Relaxed crystal structures

Sc2Mg3N (P-3m1), relaxed in r2SCAN:
{"group": "P-3m1", "cell": {"a": 3.226, "c": 12.945}, "sites": [["N", "1a", 0, 0, 0], ["Sc", "2d", "1/3", "2/3", 0.0931], ["Mg", "2d", "2/3", "1/3", 0.2999], ["Mg", "1b", 0, 0, 0.5]]}

Sc3Mg7N2 (R-3m), relaxed in r2SCAN:
{"group": "R-3m", "cell": {"a": 3.216, "c": 76.717}, "sites": [["Sc", "3a", 0, 0, 0], ["Sc", "6c", 0, 0, 0.3657], ["N", "6c", 0, 0, 0.3159], ["Mg", "6c", 0, 0, 0.0672], ["Mg", "6c", 0, 0, 0.4337], ["Mg", "6c", 0, 0, 0.1334], ["Mg", "3b", 0, 0, 0.5]]}

Sc4Mg9N3 (R-3m), relaxed in r2SCAN:
{"group": "R-3m", "cell": {"a": 3.205, "c": 100.349}, "sites": [["N", "3a", 0, 0, 0], ["N", "6c", 0, 0, 0.3069], ["Sc", "6c", 0, 0, 0.3458], ["Sc", "6c", 0, 0, 0.0376], ["Mg", "6c", 0, 0, 0.3976], ["Mg", "6c", 0, 0, 0.09], ["Mg", "6c", 0, 0, 0.4488], ["Mg", "6c", 0, 0, 0.141], ["Mg", "3b", 0, 0, 0.5]]}

Sc3Mg7N2 (P-3m1), relaxed in r2SCAN:
{"group": "P-3m1", "cell": {"a": 3.21, "c": 25.781}, "sites": [["Sc", "1a", 0, 0, 0], ["Sc", "2d", "1/3", "2/3", 0.0962], ["N", "2d", "2/3", "1/3", 0.052], ["Mg", "2c", 0, 0, 0.2005], ["Mg", "2d", "2/3", "1/3", 0.3007], ["Mg", "2d", "1/3", "2/3", 0.4005], ["Mg", "1b", 0, 0, 0.5]]}

Sc2B2N (R-3m), relaxed in PBEsol:
{"group": "R-3m", "cell": {"a": 3.128, "c": 18.323}, "sites": [["N", "3a", 0, 0, 0], ["Sc", "6c", 0, 0, 0.4022], ["B", "6c", 0, 0, 0.1678]]}

Sc3Mg7N2 (P63/mmc), relaxed in r2SCAN:
{"group": "P6_3/mmc", "cell": {"a": 3.216, "c": 51.064}, "sites": [["Sc", "2a", 0, 0, 0], ["Sc", "4f", "1/3", "2/3", 0.0486], ["N", "4f", "2/3", "1/3", 0.0262], ["Mg", "4e", 0, 0, 0.1009], ["Mg", "4f", "1/3", "2/3", 0.1508], ["Mg", "4e", 0, 0, 0.2004], ["Mg", "2c", "1/3", "2/3", 0.25]]}

Sc3Mg7N2 (R-3m), relaxed in r2SCAN:
{"group": "R-3m", "cell": {"a": 3.206, "c": 154.323}, "sites": [["Sc", "3a", 0, 0, 0], ["Sc", "6c", 0, 0, 0.317], ["Sc", "6c", 0, 0, 0.3662], ["Sc", "3b", 0, 0, 0.5], ["N", "6c", 0, 0, 0.3418], ["N", "6c", 0, 0, 0.0256], ["Mg", "6c", 0, 0, 0.2832], ["Mg", "6c", 0, 0, 0.4001], ["Mg", "6c", 0, 0, 0.2501], ["Mg", "6c", 0, 0, 0.4331], ["Mg", "6c", 0, 0, 0.2171], ["Mg", "6c", 0, 0, 0.4662], ["Mg", "6c", 0, 0, 0.1838]]}
